Relaxed surfaces of Li2EuSiS4 (I-42m)

Miller indices refer to the conventional cell with roughly a = 6.5 Å, c = 7.7 Å. A slab's termination, or an adsorbate's site, needn't be the most stable one. Unless it was free, the lattice is the bulk crystal's, which may come from another functional.

A (100) slab (4 Eu, 8 Li, 16 S and 4 Si atoms, net moment 28 μB), relaxed in r2SCAN:
32
Lattice="6.4742 0 0 0 7.6439 0 0 0 27.6501" pbc="T T F"
S 5.482 2.352 7.629
S 0.992 5.291 7.629
Si 0 3.822 8.756
Eu 0 0 9.081
Li 3.66 2.388 9.125
Li 2.814 5.256 9.125
S 1.405 2.763 10.063
S 5.07 4.881 10.063
S 4.531 1.181 11.017
S 1.943 6.463 11.017
Li 0.097 1.983 12.134
Li 6.377 5.66 12.134
Si 3.237 0 12.226
Eu 3.237 3.822 12.28
S 2.034 1.242 13.462
S 4.441 6.402 13.462
S 5.271 2.58 14.188
S 1.204 5.064 14.188
Eu 0 0 15.37
Si 0 3.822 15.424
Li 3.334 1.839 15.516
Li 3.14 5.805 15.516
S 1.294 2.641 16.633
S 5.18 5.003 16.633
S 4.642 1.059 17.587
S 1.832 6.585 17.587
Li 0.423 1.434 18.526
Li 6.052 6.21 18.526
Eu 3.237 3.822 18.569
Si 3.237 0 18.894
S 2.245 1.47 20.021
S 4.229 6.174 20.021

A (101) slab (6 Eu, 12 Li, 24 S and 6 Si atoms, net moment 42 μB), relaxed in r2SCAN:
48
Lattice="6.4742 0 0 0 10.0172 0 0 0 30.2809" pbc="T T F"
Eu 0.016 0.067 8.227
S 5.484 2.734 8.271
S 1.909 7.92 8.395
Li 0.15 6.318 9.005
Li 3.624 1.961 9.621
Si 0.019 2.945 10.116
S 1.248 4.64 10.136
Si 3.166 7.923 10.113
S 4.409 9.691 10.104
S 4.53 6.312 10.268
S 1.317 1.25 10.425
Li 3.249 4.545 11.407
Li 6.443 9.356 11.523
S 5.082 2.956 11.746
S 1.968 8.006 11.897
Eu 6.423 5.842 12.626
Eu 3.184 0.77 12.758
S 1.949 3.613 13.38
S 5.182 8.618 13.44
Li 6.387 2.285 13.825
Li 3.182 7.269 13.905
S 4.433 5.444 14.948
S 1.171 0.466 14.995
Si 3.171 3.738 15.109
Si 6.408 8.752 15.172
S 4.408 2.007 15.286
S 1.196 7.046 15.333
Li 6.419 5.221 16.376
Li 3.15 0.187 16.456
S 1.945 3.872 16.841
S 5.186 8.877 16.901
Eu 6.421 1.703 17.523
Eu 3.186 6.648 17.655
S 5.205 4.484 18.384
S 1.845 9.534 18.535
Li 3.206 3.134 18.758
Li 0.012 7.945 18.874
S 4.554 1.223 19.856
S 1.293 6.178 20.013
S 4.485 7.85 20.145
S 1.172 2.799 20.177
Si 6.403 4.567 20.168
Si 3.257 9.545 20.165
Li 0.387 0.512 20.66
Li 3.387 6.172 21.276
S 5.146 4.57 21.886
S 2.247 9.756 22.01
Eu 3.253 2.406 22.054

A (001) slab (3 Eu, 6 Li, 12 S and 3 Si atoms, net moment 21 μB), relaxed in r2SCAN:
24
Lattice="6.4742 0 0 0 6.4742 0 0 0 26.9259" pbc="T T F"
Li 0 3.237 7.937
S 1.903 1.975 8.39
S 4.571 4.499 8.39
Si 3.237 3.237 9.483
Eu 0 0 9.84
S 4.454 2.002 10.77
S 2.021 4.473 10.77
Li 3.237 0 11.439
Li 0 3.237 11.471
S 1.245 1.247 12.27
S 5.229 5.227 12.27
Si 0 0 13.463
Eu 3.237 3.237 13.463
S 5.229 1.247 14.655
S 1.245 5.227 14.655
Li 3.237 0 15.487
Li 0 3.237 15.455
S 2.021 2.002 16.156
S 4.454 4.473 16.156
Eu 0 0 17.086
Si 3.237 3.237 17.443
S 4.571 1.975 18.536
S 1.903 4.499 18.536
Li 0 3.237 18.989

A (110) slab (3 Eu, 6 Li, 12 S and 3 Si atoms, net moment 21 μB), relaxed in r2SCAN:
24
Lattice="5.9636 0 0 -1.0648 5.8678 0 0 0 29.1938" pbc="T T F"
S 0.818 1.208 8.319
Li 1.118 5.263 8.346
S -0.349 3.966 9.874
Si 0.06 0.131 9.96
S 3.885 0.07 9.963
Eu 2.588 2.796 10.145
S 0.757 0.996 11.801
Li -0.374 3.11 12.254
Li 1.931 5.823 12.296
S 3.331 3.871 12.846
Eu 0.027 0.085 14.597
S 3.051 0.886 14.597
Si 2.54 2.949 14.597
S 0.428 3.223 14.597
S 3.331 3.871 16.348
Li -0.374 3.11 16.94
Li 1.931 5.823 16.898
S 0.757 0.996 17.392
Eu 2.588 2.796 19.049
Si 0.06 0.131 19.234
S 3.885 0.07 19.231
S -0.349 3.966 19.32
Li 1.118 5.263 20.848
S 0.818 1.208 20.875

A (211) slab (4 Eu, 8 Li, 16 S and 4 Si atoms, net moment 28 μB), relaxed in r2SCAN with the first 13 atoms held:
32
Lattice="5.9636 0 0 1.3846 9.9211 0 0 0 25.7037" pbc="T T F"
Li 2.982 5.281 11.205
S 6.738 6.352 11.252
S 5.47 9.723 11.474
S 4.289 3.254 11.655
Eu 2.449 8.94 11.882
Li 0.532 2.678 12.558
S 3.843 6.511 13.145
Si 5.964 6.337 13.235
Li 4.047 0.075 13.912
S 1.84 1.146 13.96
S 6.534 4.517 14.182
S 6.738 7.969 14.362
Eu 3.514 3.734 14.589
S 6.148 6.758 7.666
Si 2.065 6.717 8.4
S 4.343 1.695 8.502
Li 0.429 0.551 8.679
S 2.92 4.888 8.695
S 3.051 8.428 8.963
Eu 5.886 4.143 9.251
Li 5.391 7.962 9.712
Si 3.58 1.625 10.456
S 1.443 1.785 10.452
Li 3.003 7.172 15.403
Si 1.083 1.119 15.99
S 4.905 1.328 16.006
Li 6.428 4.648 16.5
S 4.368 5.658 16.924
Eu 5.744 8.372 17.015
S 2.905 9.17 16.957
S 1.841 2.786 17.075
Li 4.094 3.299 17.617

A (103) slab (5 Eu, 10 Li, 20 S and 5 Si atoms, net moment 35 μB), relaxed in r2SCAN with the first 14 atoms held:
40
Lattice="6.4742 0 0 3.2371 10.4363 0 0 0 27.3932" pbc="T T F"
S 1.998 0.498 11.564
Eu 6.474 2.799 11.958
S 1.998 5.101 12.351
S 7.714 8.627 12.472
Li 6.474 6.511 12.55
Si 6.474 10.223 13.143
Li 3.237 3.499 13.736
S 4.477 1.383 13.814
S 5.235 4.91 13.935
Eu 3.237 7.211 14.329
S 5.235 9.513 14.722
S 1.239 2.603 14.843
Li 6.474 0.487 14.921
Si 6.474 4.199 15.514
S 4.637 9.813 7.797
Si 0.516 0.877 8.787
S 1.26 2.776 8.906
Li 6.583 4.876 9.006
S 8.324 6.526 9.195
Eu 6.497 8.761 9.779
S 5.236 0.596 9.865
Li 3.359 2.217 9.898
S 4.533 4.277 10.107
Si 3.165 5.812 10.694
S 4.426 7.391 11.444
Li 3.239 9.457 11.351
S 7.755 5.824 16.083
Li 6.48 7.92 16.051
S 8.428 9.373 16.378
Eu 3.13 1.333 16.732
S 5.287 3.485 17.136
Li 3.359 4.925 17.41
S 4.548 7.144 17.447
Si 3.127 8.683 18.036
Li 6.817 2.06 18.5
S 2.247 3.317 18.745
S 4.378 10.294 18.673
Eu 6.922 5.401 18.804
Li 6.118 8.753 18.914
S 8.276 7.915 19.501

A (114) slab (6 Eu, 12 Li, 24 S and 6 Si atoms, net moment 40 μB), relaxed in r2SCAN with the first 19 atoms held:
48
Lattice="9.1559 0 0 4.5779 9.9216 0 0 0 25.8337" pbc="T T F"
S 7.403 7.635 11.05
S 10.909 7.635 11.05
S 4.578 0.861 11.257
Si 4.578 2.945 11.697
Eu 9.156 2.945 11.697
S 4.578 9.793 11.67
Li 6.867 5.793 12.579
Li 11.445 5.793 12.579
S 2.825 3.41 12.813
S 6.331 3.41 12.813
S 4.578 6.558 13.02
S 9.156 5.569 13.434
Si 4.578 8.641 13.461
Eu 9.156 8.641 13.461
Li 2.289 1.568 14.343
Li 6.867 1.568 14.343
S 6.331 9.107 14.577
S 11.981 9.107 14.577
S 9.156 2.334 14.784
S 4.578 8.879 7.839
Si 9.156 1.01 8.078
S 9.156 8.31 8.097
Eu 4.578 1.164 8.446
S 1.741 1.794 9.148
S 7.415 1.794 9.148
Li 2.145 4.121 9.163
Li 7.011 4.121 9.163
S 9.156 5.073 9.543
S 4.578 4.108 9.821
Si 9.156 7.204 9.846
Eu 4.578 7.28 10.138
Li 2.254 0.03 10.746
Li 6.902 0.03 10.746
Si 9.156 4.412 15.27
Eu 4.578 4.805 15.273
S 4.578 1.744 15.548
S 9.156 8.16 16.332
S 7.368 4.771 16.367
S 10.944 4.771 16.367
Li 6.972 7.148 16.779
Li 11.34 7.148 16.779
Eu 4.578 9.65 16.906
Si 4.578 0.201 17.137
S 4.578 6.942 17.1
Li 2.574 2.626 17.174
Li 6.582 2.626 17.174
S 2.721 0.517 18.143
S 6.435 0.517 18.143
